Relaxed structures from a DFT study of the reaction O-H* + Ti(OiPr)4 → O-Ti(OiPr)3* + iPrOH (first ligand exchange) on Ge(100)-(2×1), with one OH and one H on each dimer, and every OH on the same side of the row

They can include metastable forms and reference structures, such as a clean host or a free molecule. Learned potentials proposed many of the starting structures, and made any amorphous part.

A slab (C12Ge56H52O8Ti), relaxed in r2SCAN+rVV10 with the first 32 atoms held:
129
Lattice="11.3135 0 0 0 11.3135 0 0 0 30" pbc="T T F"
H 3.679 0.85 6.012
H 9.329 0.845 6
H 4.81 1.982 6.005
H 10.466 1.981 6.005
H 0.845 3.673 6
H 6.507 3.678 6.011
H 1.98 4.81 6.005
H 7.639 4.811 6.005
H 3.673 6.502 6
H 9.335 6.507 6.012
H 4.809 7.637 6.005
H 10.467 7.639 6.005
H 0.85 9.335 6.012
H 6.502 9.33 6
H 1.982 10.467 6.005
H 7.637 10.466 6.005
Ge 2.828 0 6.94
Ge 8.485 0 6.94
Ge 0 2.828 6.94
Ge 5.657 2.828 6.94
Ge 2.828 5.657 6.94
Ge 8.485 5.657 6.94
Ge 0 8.485 6.94
Ge 5.657 8.485 6.94
Ge 1.414 1.414 8.354
Ge 7.071 1.414 8.354
Ge 4.243 4.243 8.354
Ge 9.899 4.243 8.354
Ge 1.414 7.071 8.354
Ge 7.071 7.071 8.354
Ge 4.243 9.899 8.354
Ge 9.899 9.899 8.354
Ge 11.292 0.024 9.758
Ge 2.804 2.849 9.758
Ge 8.502 2.816 9.765
Ge 0.018 5.635 9.761
Ge 5.639 5.68 9.762
Ge 2.853 8.464 9.76
Ge 8.464 8.501 9.76
Ge 5.676 11.29 9.761
Ge 4.236 1.412 11.086
Ge 7.075 4.259 11.106
Ge 9.895 7.066 11.096
Ge 1.418 9.903 11.082
Ge 9.896 1.416 11.247
Ge 1.413 4.241 11.249
Ge 7.066 9.888 11.249
Ge 4.25 7.072 11.254
Ge 5.654 2.824 12.444
Ge 0.013 8.481 12.44
Ge 8.493 5.665 12.498
Ge 2.834 11.304 12.46
Ge 11.308 2.831 12.706
Ge 2.829 5.66 12.7
Ge 5.66 8.479 12.728
Ge 8.482 11.304 12.689
Ge 1.48 1.338 13.997
Ge 6.996 1.48 13.975
Ge 4.315 4.17 13.998
Ge 9.84 4.312 14.037
Ge 1.342 7.145 13.995
Ge 9.971 9.813 13.976
Ge 4.169 9.97 14.023
Ge 7.161 7.02 14.068
Ge 3.362 2.292 15.238
Ge 6.227 5.084 15.23
Ge 0.522 10.773 15.236
Ge 5.147 0.524 15.257
Ge 7.985 3.296 15.264
Ge 10.821 6.177 15.282
Ge 9.063 7.979 15.313
Ge 2.304 8.997 15.269
H 5.529 0.189 16.704
H 8.303 2.837 16.687
H 11.29 5.818 16.695
H 2.658 8.621 16.718
O 2.925 2.838 16.903
O 5.737 5.552 16.921
O 8.799 8.673 16.934
O 0.084 11.309 16.9
H 2.242 2.267 17.275
H 5.187 4.861 17.337
H 5.457 8.527 17.292
H 10.728 10.719 17.271
H 8.152 8.177 17.487
H 10.148 4.101 17.712
O 8.445 5.114 18.127
H 7.017 10.179 18.316
C 5.717 8.452 18.361
O 6.812 7.553 18.475
C 9.604 4.441 18.605
H 4.188 6.958 18.729
H 4.571 2.058 18.798
H 10.666 6.311 18.803
H 5.336 10.541 18.751
H 8.596 2.543 18.851
Ti 6.927 5.747 18.905
C 6.147 9.819 18.868
H 3.673 8.62 19.05
O 5.579 4.483 19.125
C 4.512 7.924 19.123
H 6.257 1.931 19.334
C 9.223 3.223 19.431
C 10.485 5.404 19.382
H 0.134 4.941 19.614
C 5.242 2.177 19.652
H 10.118 2.679 19.742
H 3.086 3.904 19.749
H 6.406 9.764 19.927
C 5.173 3.609 20.159
H 4.765 7.804 20.181
H 8.672 3.531 20.323
H 9.999 5.684 20.318
H 4.947 1.473 20.434
C 3.769 3.991 20.598
O 7.378 5.811 20.639
H 5.865 3.731 21.006
H 3.748 5.022 20.956
H 8.844 7.976 20.95
H 3.419 3.338 21.4
H 7.201 8.384 21.453
C 8.097 7.826 21.73
C 7.76 6.352 21.879
H 8.66 5.809 22.206
H 5.741 6.623 22.572
H 8.48 8.227 22.67
C 6.654 6.117 22.895
H 6.44 5.052 22.994
H 6.94 6.507 23.873

A slab (C12Ge56H52O8Ti), relaxed in r2SCAN+rVV10 with the first 32 atoms held:
129
Lattice="11.3135 0 0 0 11.3135 0 0 0 30" pbc="T T F"
H 3.679 0.85 6.012
H 9.329 0.845 6
H 4.81 1.982 6.005
H 10.466 1.981 6.005
H 0.845 3.673 6
H 6.507 3.678 6.011
H 1.98 4.81 6.005
H 7.639 4.811 6.005
H 3.673 6.502 6
H 9.335 6.507 6.012
H 4.809 7.637 6.005
H 10.467 7.639 6.005
H 0.85 9.335 6.012
H 6.502 9.33 6
H 1.982 10.467 6.005
H 7.637 10.466 6.005
Ge 2.828 0 6.94
Ge 8.485 0 6.94
Ge 0 2.828 6.94
Ge 5.657 2.828 6.94
Ge 2.828 5.657 6.94
Ge 8.485 5.657 6.94
Ge 0 8.485 6.94
Ge 5.657 8.485 6.94
Ge 1.414 1.414 8.354
Ge 7.071 1.414 8.354
Ge 4.243 4.243 8.354
Ge 9.899 4.243 8.354
Ge 1.414 7.071 8.354
Ge 7.071 7.071 8.354
Ge 4.243 9.899 8.354
Ge 9.899 9.899 8.354
Ge 11.294 0.025 9.758
Ge 2.804 2.848 9.758
Ge 8.512 2.813 9.758
Ge 0.01 5.635 9.764
Ge 5.64 5.681 9.759
Ge 2.854 8.472 9.76
Ge 8.462 8.5 9.762
Ge 5.674 11.282 9.761
Ge 4.232 1.403 11.084
Ge 7.092 4.262 11.089
Ge 9.882 7.061 11.106
Ge 1.422 9.913 11.089
Ge 9.901 1.415 11.248
Ge 1.406 4.237 11.247
Ge 4.255 7.083 11.248
Ge 7.064 9.882 11.255
Ge 5.689 2.806 12.403
Ge 0.018 8.475 12.427
Ge 2.823 0.009 12.487
Ge 8.468 5.668 12.519
Ge 11.305 2.831 12.718
Ge 2.83 5.666 12.671
Ge 5.66 8.476 12.747
Ge 8.486 11.3 12.685
Ge 4.342 4.168 13.901
Ge 7.008 1.48 13.976
Ge 9.831 4.314 14.04
Ge 1.351 7.144 13.98
Ge 9.975 9.803 13.956
Ge 4.164 9.975 14.033
Ge 1.463 1.35 14.051
Ge 7.134 7.006 14.122
Ge 3.404 2.338 15.188
Ge 5.15 0.537 15.255
Ge 7.982 3.295 15.281
Ge 6.183 5.04 15.259
Ge 10.836 6.175 15.268
Ge 9.069 7.972 15.303
Ge 2.297 8.995 15.268
Ge 0.503 10.754 15.252
H 5.516 0.241 16.717
H 8.308 2.838 16.705
H 0.003 5.821 16.68
H 2.635 8.608 16.714
O 3.172 3.123 16.808
O 5.533 5.301 16.948
O 8.819 8.634 16.935
O 0.013 11.213 16.919
H 4.776 4.715 17.111
H 5.31 9.112 17.177
H 10.638 10.613 17.236
H 2.714 2.562 17.444
H 8.012 8.248 17.363
H 9.844 4.439 17.685
O 6.517 7.676 17.973
O 8.024 5.116 18.242
C 5.628 8.767 18.174
H 7.208 10.242 18.285
H 3.899 7.489 18.443
C 9.344 4.742 18.616
H 10.048 6.784 18.555
H 4.812 3.233 18.783
Ti 6.587 6.024 18.869
C 4.395 8.322 18.946
C 6.365 9.893 18.883
H 3.68 9.143 19.036
H 8.738 2.723 19.095
H 2.666 4.431 19.142
H 5.696 10.737 19.067
C 10.091 5.918 19.22
H 11.139 5.655 19.385
C 9.301 3.543 19.546
O 5.173 5.094 19.563
C 4.648 3.795 19.717
H 10.312 3.19 19.76
H 6.747 9.532 19.84
C 3.151 3.903 19.965
H 4.671 7.998 19.953
H 2.699 2.913 20.064
H 9.641 6.2 20.173
H 8.826 3.82 20.489
O 7.148 6.63 20.491
H 6.435 3.005 20.635
C 5.365 3.065 20.843
H 2.966 4.458 20.887
H 4.979 2.049 20.954
H 5.223 3.596 21.787
H 5.715 6.106 21.84
C 6.725 6.544 21.834
H 5.981 8.578 21.88
H 7.661 4.63 22.198
C 6.672 7.941 22.434
H 7.663 8.399 22.401
C 7.661 5.637 22.616
H 8.68 6.029 22.584
H 6.342 7.899 23.474
H 7.348 5.573 23.661

A slab (C12Ge56H52O8Ti), relaxed in r2SCAN+rVV10 with the first 32 atoms held:
129
Lattice="11.3135 0 0 0 11.3135 0 0 0 30" pbc="T T F"
H 3.679 0.85 6.012
H 9.329 0.845 6
H 4.81 1.982 6.005
H 10.466 1.981 6.005
H 0.845 3.673 6
H 6.507 3.678 6.011
H 1.98 4.81 6.005
H 7.639 4.811 6.005
H 3.673 6.502 6
H 9.335 6.507 6.012
H 4.809 7.637 6.005
H 10.467 7.639 6.005
H 0.85 9.335 6.012
H 6.502 9.33 6
H 1.982 10.467 6.005
H 7.637 10.466 6.005
Ge 2.828 0 6.94
Ge 8.485 0 6.94
Ge 0 2.828 6.94
Ge 5.657 2.828 6.94
Ge 2.828 5.657 6.94
Ge 8.485 5.657 6.94
Ge 0 8.485 6.94
Ge 5.657 8.485 6.94
Ge 1.414 1.414 8.354
Ge 7.071 1.414 8.354
Ge 4.243 4.243 8.354
Ge 9.899 4.243 8.354
Ge 1.414 7.071 8.354
Ge 7.071 7.071 8.354
Ge 4.243 9.899 8.354
Ge 9.899 9.899 8.354
Ge 11.294 0.023 9.758
Ge 2.803 2.85 9.756
Ge 8.506 2.816 9.764
Ge 0.017 5.633 9.761
Ge 5.639 5.68 9.761
Ge 2.854 8.468 9.761
Ge 8.464 8.5 9.759
Ge 5.673 11.288 9.761
Ge 4.23 1.41 11.084
Ge 7.081 4.262 11.101
Ge 9.893 7.064 11.094
Ge 1.421 9.907 11.088
Ge 9.903 1.418 11.247
Ge 1.412 4.239 11.25
Ge 7.065 9.884 11.246
Ge 4.249 7.072 11.253
Ge 5.662 2.82 12.426
Ge 0.019 8.47 12.433
Ge 2.825 0.003 12.477
Ge 8.488 5.671 12.502
Ge 0 2.83 12.716
Ge 2.827 5.659 12.696
Ge 5.661 8.476 12.73
Ge 8.486 11.3 12.677
Ge 1.476 1.347 14.04
Ge 7.001 1.474 13.958
Ge 4.327 4.169 13.97
Ge 9.838 4.316 14.035
Ge 1.339 7.138 14
Ge 9.976 9.808 13.954
Ge 4.167 9.968 14.02
Ge 7.155 7.019 14.084
Ge 5.16 0.518 15.247
Ge 3.396 2.306 15.236
Ge 7.981 3.291 15.245
Ge 6.222 5.07 15.232
Ge 0.508 10.759 15.244
Ge 10.812 6.178 15.29
Ge 9.063 7.991 15.309
Ge 2.302 8.996 15.264
H 5.548 0.192 16.696
H 8.289 2.817 16.664
H 11.265 5.813 16.708
H 2.662 8.624 16.71
O 3.083 2.931 16.904
O 5.732 5.493 16.93
O 8.815 8.716 16.92
O 0.017 11.22 16.913
H 5.414 8.682 17.223
H 10.63 10.628 17.219
H 5.17 4.81 17.328
H 2.522 2.33 17.406
H 8.122 8.26 17.453
H 9.977 3.945 17.688
O 8.416 5.144 18.16
O 6.751 7.624 18.346
C 5.644 8.515 18.288
H 4.116 6.988 18.473
H 6.939 10.24 18.469
C 9.486 4.319 18.598
H 8.226 2.573 18.816
H 5.231 10.57 18.808
H 4.919 2.246 18.856
H 10.784 6.026 18.862
H 3.589 8.611 18.949
C 6.033 9.839 18.927
Ti 6.947 5.878 18.959
C 4.425 7.91 18.968
O 5.587 4.717 19.348
C 8.962 3.134 19.394
C 10.5 5.12 19.399
H 0.085 4.523 19.57
H 9.779 2.459 19.66
C 5.113 2.439 19.913
H 3.787 4.116 20.044
H 4.658 7.686 20.014
H 6.211 9.702 19.996
H 6.152 2.185 20.131
C 4.849 3.903 20.235
H 9.664 7.774 20.158
H 8.487 3.488 20.313
H 10.081 5.403 20.365
H 8.249 8.808 20.35
H 4.466 1.793 20.51
O 7.565 6.193 20.617
C 8.946 8.16 20.881
C 8.198 7.025 21.563
H 9.484 8.755 21.622
C 5.165 4.243 21.68
H 6.221 4.06 21.891
H 4.958 5.295 21.88
H 6.421 8.145 22.034
H 8.921 6.396 22.105
H 4.56 3.632 22.354
C 7.164 7.535 22.554
H 6.652 6.704 23.039
H 7.639 8.149 23.322

A slab (C12Ge56H52O8Ti), relaxed in r2SCAN+rVV10 with the first 32 atoms held:
129
Lattice="11.3135 0 0 0 11.3135 0 0 0 30" pbc="T T F"
H 3.678 0.85 6.012
H 9.329 0.845 6
H 4.81 1.982 6.005
H 10.466 1.981 6.005
H 0.845 3.673 6
H 6.507 3.678 6.011
H 1.98 4.81 6.005
H 7.639 4.81 6.005
H 3.673 6.502 6
H 9.335 6.507 6.012
H 4.809 7.638 6.005
H 10.467 7.639 6.005
H 0.85 9.335 6.012
H 6.502 9.33 6
H 1.982 10.467 6.005
H 7.637 10.466 6.005
Ge 2.828 0 6.94
Ge 8.485 0 6.94
Ge 0 2.828 6.94
Ge 5.657 2.828 6.94
Ge 2.828 5.657 6.94
Ge 8.485 5.657 6.94
Ge 0 8.485 6.94
Ge 5.657 8.485 6.94
Ge 1.414 1.414 8.354
Ge 7.071 1.414 8.354
Ge 4.243 4.243 8.354
Ge 9.899 4.243 8.354
Ge 1.414 7.071 8.354
Ge 7.071 7.071 8.354
Ge 4.243 9.899 8.354
Ge 9.899 9.899 8.354
Ge 11.29 0.019 9.756
Ge 8.503 2.806 9.761
Ge 2.811 2.855 9.761
Ge 0.027 5.638 9.762
Ge 5.632 5.672 9.758
Ge 2.845 8.46 9.763
Ge 8.467 8.508 9.757
Ge 5.675 11.301 9.764
Ge 4.249 1.435 11.102
Ge 7.062 4.235 11.092
Ge 9.909 7.079 11.087
Ge 1.403 9.895 11.089
Ge 9.905 1.414 11.246
Ge 4.229 7.049 11.249
Ge 7.07 9.898 11.242
Ge 1.428 4.25 11.257
Ge 2.824 0.003 12.432
Ge 8.495 5.65 12.427
Ge 5.661 2.84 12.502
Ge 0.008 8.477 12.481
Ge 8.488 -0.001 12.695
Ge 0.009 2.836 12.694
Ge 5.649 8.466 12.672
Ge 2.832 5.648 12.754
Ge 4.166 9.959 13.947
Ge 1.499 1.353 13.994
Ge 7.022 1.476 14.018
Ge 9.827 4.318 13.979
Ge 7.138 6.981 13.958
Ge 9.96 9.833 14.013
Ge 4.34 4.183 14.098
Ge 1.337 7.145 14.057
Ge 5.181 0.437 15.233
Ge 3.43 2.216 15.243
Ge 8.982 7.95 15.229
Ge 0.539 10.8 15.233
Ge 8.009 3.331 15.266
Ge 6.27 5.138 15.31
Ge 10.753 6.174 15.268
Ge 2.322 9.04 15.259
H 8.47 2.981 16.683
H 2.295 5.008 16.712
H 11.035 5.784 16.727
H 3.528 6.293 16.654
H 2.723 8.783 16.718
H 5.485 11.279 16.653
O 0.159 0.055 16.906
O 8.51 8.445 16.895
O 3.013 2.578 16.981
O 6.079 5.818 16.95
C 2.696 5.883 17.229
H 7.843 7.835 17.237
H 1.915 6.64 17.293
H 10.842 10.777 17.334
H 2.47 1.873 17.38
H 5.49 5.28 17.528
H 7.459 1.057 17.639
O 5.796 2.1 18.138
O 4.21 4.545 18.522
C 6.942 1.37 18.558
C 3.154 5.488 18.62
H 5.882 10.806 18.739
H 8.065 3.197 18.83
Ti 4.296 2.737 18.939
H 1.561 4.067 18.945
H 1.874 10.407 18.96
H 3.564 6.375 19.126
O 2.943 1.495 19.202
C 6.537 0.129 19.337
C 7.867 2.267 19.365
C 2.003 4.933 19.447
H 8.819 1.764 19.552
H 1.223 5.686 19.575
H 3.534 10.254 19.559
H 7.419 10.861 19.612
H 0.418 1.034 19.778
C 2.519 10.545 19.831
H 6.007 0.418 20.249
C 2.481 0.689 20.267
H 7.408 2.511 20.324
H 2.348 4.624 20.436
C 1.077 1.132 20.645
H 6.235 5.035 20.629
H 2.173 9.891 20.634
O 4.776 2.825 20.67
H 1.077 2.176 20.962
H 3.153 0.834 21.126
H 4.625 5.495 21.191
H 0.68 0.522 21.459
C 5.541 4.97 21.468
C 5.238 3.519 21.805
H 6.169 3.028 22.126
H 5.982 5.474 22.331
H 3.276 3.863 22.628
C 4.214 3.387 22.922
H 4.015 2.337 23.136
H 4.574 3.868 23.833

A slab (C9Ge56H44O7Ti), relaxed in r2SCAN+rVV10 with the first 32 atoms held:
117
Lattice="11.3135 0 0 0 11.3135 0 0 0 30" pbc="T T F"
H 3.679 0.85 6.012
H 9.329 0.845 6
H 4.81 1.982 6.005
H 10.466 1.981 6.005
H 0.845 3.673 6
H 6.507 3.678 6.011
H 1.98 4.81 6.005
H 7.639 4.811 6.005
H 3.673 6.502 6
H 9.335 6.507 6.012
H 4.809 7.637 6.005
H 10.467 7.639 6.005
H 0.85 9.335 6.012
H 6.502 9.33 6
H 1.982 10.467 6.005
H 7.637 10.466 6.005
Ge 2.828 0 6.94
Ge 8.485 0 6.94
Ge 0 2.828 6.94
Ge 5.657 2.828 6.94
Ge 2.828 5.657 6.94
Ge 8.485 5.657 6.94
Ge 0 8.485 6.94
Ge 5.657 8.485 6.94
Ge 1.414 1.414 8.354
Ge 7.071 1.414 8.354
Ge 4.243 4.243 8.354
Ge 9.899 4.243 8.354
Ge 1.414 7.071 8.354
Ge 7.071 7.071 8.354
Ge 4.243 9.899 8.354
Ge 9.899 9.899 8.354
Ge 11.293 0.02 9.763
Ge 8.507 2.805 9.759
Ge 2.807 2.851 9.76
Ge 0.02 5.638 9.757
Ge 5.635 5.677 9.761
Ge 2.844 8.468 9.764
Ge 8.465 8.507 9.76
Ge 5.678 11.293 9.756
Ge 4.25 1.418 11.084
Ge 7.073 4.24 11.089
Ge 9.902 7.072 11.089
Ge 1.412 9.903 11.104
Ge 1.411 4.245 11.246
Ge 4.238 7.071 11.249
Ge 7.069 9.899 11.247
Ge 9.899 1.412 11.253
Ge 2.841 0.009 12.457
Ge 5.67 2.818 12.458
Ge 8.496 5.647 12.452
Ge -0.001 8.477 12.471
Ge 8.478 -0.001 12.708
Ge 0 2.832 12.703
Ge 2.823 5.656 12.706
Ge 5.653 8.487 12.7
Ge 1.506 1.366 14.001
Ge 6.999 1.481 14.023
Ge 4.312 4.161 13.99
Ge 9.829 4.313 14.012
Ge 7.144 6.994 13.984
Ge 1.34 7.137 14.026
Ge 9.952 9.818 14.013
Ge 4.175 9.978 14.006
Ge 6.191 5.121 15.231
Ge 0.55 10.776 15.192
Ge 5.144 0.507 15.285
Ge 3.386 2.309 15.283
Ge 7.97 3.345 15.273
Ge 10.796 6.162 15.287
Ge 9.009 7.935 15.262
Ge 2.324 9.001 15.266
H 5.522 0.114 16.721
H 8.337 3.002 16.726
H 11.156 5.78 16.733
H 2.684 8.684 16.724
O 0.103 11.301 16.839
O 3.057 2.949 16.916
O 5.793 5.69 16.895
O 8.532 8.433 16.924
H 5.111 5.133 17.289
H 7.844 7.847 17.264
H 8.794 0.353 17.504
H 2.668 2.268 17.51
H 0.309 8.158 17.864
H 7.36 0.91 18.387
C 8.342 0.442 18.494
Ti 0.571 0.021 18.563
O 2.082 1.083 18.704
H 2.532 7.558 18.817
H 4.66 1.744 18.914
C 0.515 8.322 18.934
H 8.204 10.749 18.895
H 9.336 2.276 19.002
O 0.973 9.659 19.081
H 1.311 6.34 19.221
H 4.432 0.025 19.285
C 9.219 1.266 19.421
C 1.615 7.377 19.379
H 9.773 8.815 19.356
O 10.515 0.692 19.514
H 10.171 7.109 19.585
C 4.283 1.039 19.659
H 2.891 3.435 19.669
C 10.541 8.129 19.713
C 2.811 1.3 19.919
C 2.541 2.712 20.409
H 1.825 7.522 20.441
H 4.862 1.159 20.577
H 1.471 2.862 20.564
H 2.452 0.582 20.671
C 8.636 1.375 20.819
H 7.66 1.863 20.784
H 10.717 8.309 20.776
H 8.514 0.38 21.251
H 3.059 2.898 21.352
H 9.294 1.956 21.466

A slab (C9Ge56H44O7Ti), relaxed in r2SCAN+rVV10 with the first 32 atoms held:
117
Lattice="11.3135 0 0 0 11.3135 0 0 0 30" pbc="T T F"
H 3.679 0.85 6.012
H 9.329 0.845 6
H 4.81 1.982 6.005
H 10.466 1.981 6.005
H 0.845 3.673 6
H 6.507 3.678 6.011
H 1.98 4.81 6.005
H 7.639 4.811 6.005
H 3.673 6.502 6
H 9.335 6.507 6.012
H 4.809 7.637 6.005
H 10.467 7.639 6.005
H 0.85 9.335 6.012
H 6.502 9.33 6
H 1.982 10.467 6.005
H 7.637 10.466 6.005
Ge 2.828 0 6.94
Ge 8.485 0 6.94
Ge 0 2.828 6.94
Ge 5.657 2.828 6.94
Ge 2.828 5.657 6.94
Ge 8.485 5.657 6.94
Ge 0 8.485 6.94
Ge 5.657 8.485 6.94
Ge 1.414 1.414 8.354
Ge 7.071 1.414 8.354
Ge 4.243 4.243 8.354
Ge 9.899 4.243 8.354
Ge 1.414 7.071 8.354
Ge 7.071 7.071 8.354
Ge 4.243 9.899 8.354
Ge 9.899 9.899 8.354
Ge 11.293 0.018 9.764
Ge 8.511 2.801 9.757
Ge 2.807 2.85 9.758
Ge 0.018 5.641 9.76
Ge 5.633 5.679 9.759
Ge 2.84 8.472 9.765
Ge 8.466 8.507 9.76
Ge 5.681 11.291 9.757
Ge 4.246 1.414 11.083
Ge 7.076 4.239 11.076
Ge 9.904 7.081 11.097
Ge 1.408 9.904 11.114
Ge 1.407 4.241 11.244
Ge 4.236 7.076 11.246
Ge 9.899 1.406 11.256
Ge 7.077 9.902 11.251
Ge 5.676 2.816 12.441
Ge 8.494 5.645 12.441
Ge 2.84 0.01 12.466
Ge 11.307 8.486 12.494
Ge 0 2.824 12.705
Ge 2.818 5.658 12.693
Ge 5.655 8.492 12.695
Ge 8.487 11.308 12.726
Ge 1.501 1.36 14.018
Ge 6.995 1.484 14.018
Ge 4.316 4.165 13.955
Ge 9.822 4.31 14
Ge 7.143 6.993 13.97
Ge 1.339 7.128 14.028
Ge 4.182 9.979 14.009
Ge 9.959 9.824 14.066
Ge 6.178 5.127 15.212
Ge 0.584 10.763 15.245
Ge 5.14 0.519 15.288
Ge 3.389 2.333 15.264
Ge 7.957 3.356 15.26
Ge 10.792 6.145 15.283
Ge 8.997 7.917 15.274
Ge 2.346 8.978 15.267
H 5.524 0.134 16.726
H 8.308 3.022 16.716
H 11.156 5.724 16.715
H 2.713 8.651 16.722
O 3.086 3.048 16.872
O 5.756 5.688 16.873
O 8.46 8.369 16.933
O 0.256 11.274 16.923
H 7.735 7.795 17.21
H 5.068 5.125 17.25
H 8.996 0.697 17.514
H 2.673 2.41 17.497
H 0.266 7.916 17.862
C 8.539 0.425 18.469
H 7.512 0.798 18.481
H 8.513 10.649 18.53
Ti 0.758 0.062 18.644
H 9.915 2.838 18.621
O 2.089 1.342 18.754
H 4.697 1.889 18.829
H 2.579 7.434 18.847
H 10.359 8.739 18.842
C 11.205 8.05 18.88
H 10.842 7.084 19.238
O 1.453 9.831 19.254
H 4.406 0.221 19.36
C 9.414 2.539 19.545
H 3.015 3.723 19.496
O 10.647 0.493 19.643
C 9.33 1.024 19.619
C 4.317 1.27 19.646
H 8.418 2.985 19.555
C 2.185 7.633 19.846
C 1.004 8.582 19.765
C 2.866 1.62 19.926
C 2.671 3.077 20.307
H 1.879 6.684 20.291
H 9.983 2.933 20.389
H 4.932 1.444 20.531
H 1.616 3.284 20.491
H 2.983 8.062 20.453
H 8.863 0.734 20.569
H 2.499 0.982 20.744
H 0.612 8.762 20.776
H 3.237 3.317 21.209

A slab (C9Ge56H44O7Ti), relaxed in r2SCAN+rVV10 with the first 32 atoms held:
117
Lattice="11.3135 0 0 0 11.3135 0 0 0 30" pbc="T T F"
H 3.679 0.85 6.012
H 9.329 0.845 6
H 4.81 1.982 6.005
H 10.466 1.981 6.005
H 0.845 3.673 6
H 6.507 3.678 6.011
H 1.98 4.81 6.005
H 7.639 4.811 6.005
H 3.673 6.502 6
H 9.335 6.507 6.012
H 4.809 7.637 6.005
H 10.467 7.639 6.005
H 0.85 9.335 6.012
H 6.502 9.33 6
H 1.982 10.467 6.005
H 7.637 10.466 6.005
Ge 2.828 0 6.94
Ge 8.485 0 6.94
Ge 0 2.828 6.94
Ge 5.657 2.828 6.94
Ge 2.828 5.657 6.94
Ge 8.485 5.657 6.94
Ge 0 8.485 6.94
Ge 5.657 8.485 6.94
Ge 1.414 1.414 8.354
Ge 7.071 1.414 8.354
Ge 4.243 4.243 8.354
Ge 9.899 4.243 8.354
Ge 1.414 7.071 8.354
Ge 7.071 7.071 8.354
Ge 4.243 9.899 8.354
Ge 9.899 9.899 8.354
Ge 11.292 0.019 9.764
Ge 8.511 2.801 9.756
Ge 2.808 2.85 9.759
Ge 0.018 5.64 9.759
Ge 5.634 5.679 9.76
Ge 2.84 8.473 9.764
Ge 8.466 8.507 9.761
Ge 5.68 11.29 9.757
Ge 4.248 1.413 11.083
Ge 7.078 4.238 11.076
Ge 9.903 7.079 11.097
Ge 1.407 9.904 11.113
Ge 1.407 4.242 11.244
Ge 4.236 7.077 11.244
Ge 9.898 1.407 11.257
Ge 7.075 9.902 11.251
Ge 5.682 2.812 12.441
Ge 8.493 5.644 12.443
Ge 2.838 0.012 12.464
Ge 11.308 8.484 12.492
Ge 11.312 2.826 12.705
Ge 2.819 5.661 12.692
Ge 5.654 8.49 12.696
Ge 8.485 11.308 12.725
Ge 4.32 4.164 13.945
Ge 1.499 1.363 14.015
Ge 6.997 1.482 14.028
Ge 9.822 4.311 14.003
Ge 7.142 6.991 13.974
Ge 1.34 7.129 14.03
Ge 4.178 9.98 14.007
Ge 9.956 9.821 14.058
Ge 6.177 5.121 15.214
Ge 0.576 10.766 15.236
Ge 5.13 0.521 15.284
Ge 3.389 2.34 15.256
Ge 7.962 3.354 15.27
Ge 10.794 6.148 15.285
Ge 8.998 7.916 15.271
Ge 2.342 8.984 15.27
H 5.486 0.135 16.729
H 8.326 3.022 16.727
H 11.15 5.737 16.721
H 2.714 8.657 16.725
O 3.108 3.07 16.859
O 5.737 5.675 16.873
O 8.462 8.355 16.934
O 0.217 11.285 16.901
H 5.039 5.112 17.233
H 7.736 7.78 17.207
H 8.888 0.562 17.316
H 2.64 2.469 17.483
H 0.598 7.915 17.938
H 7.344 0.574 18.183
C 8.402 0.312 18.261
H 8.482 10.546 18.406
Ti 0.595 0.233 18.633
H 10.433 8.59 18.641
O 1.936 1.505 18.74
C 0.033 8.037 18.866
H 4.553 1.949 18.99
H 8.939 2.144 19.247
H 11.066 7.045 19.225
H 2.754 7.872 19.289
C 9.041 1.062 19.415
H 2.913 3.894 19.408
O 1.223 10.05 19.402
O 10.431 0.786 19.48
H 4.146 0.334 19.603
C 4.083 1.403 19.812
C 0.888 8.762 19.889
C 2.631 1.83 19.951
C 2.474 3.315 20.223
C 2.172 8.014 20.203
H 1.417 3.576 20.303
H 1.947 7.033 20.626
H 7.35 0.956 20.748
H 4.632 1.614 20.731
C 8.413 0.705 20.751
H 2.173 1.264 20.776
H 0.312 8.899 20.815
H 2.779 8.571 20.917
H 8.516 10.947 20.934
H 2.972 3.589 21.155
H 8.899 1.247 21.562
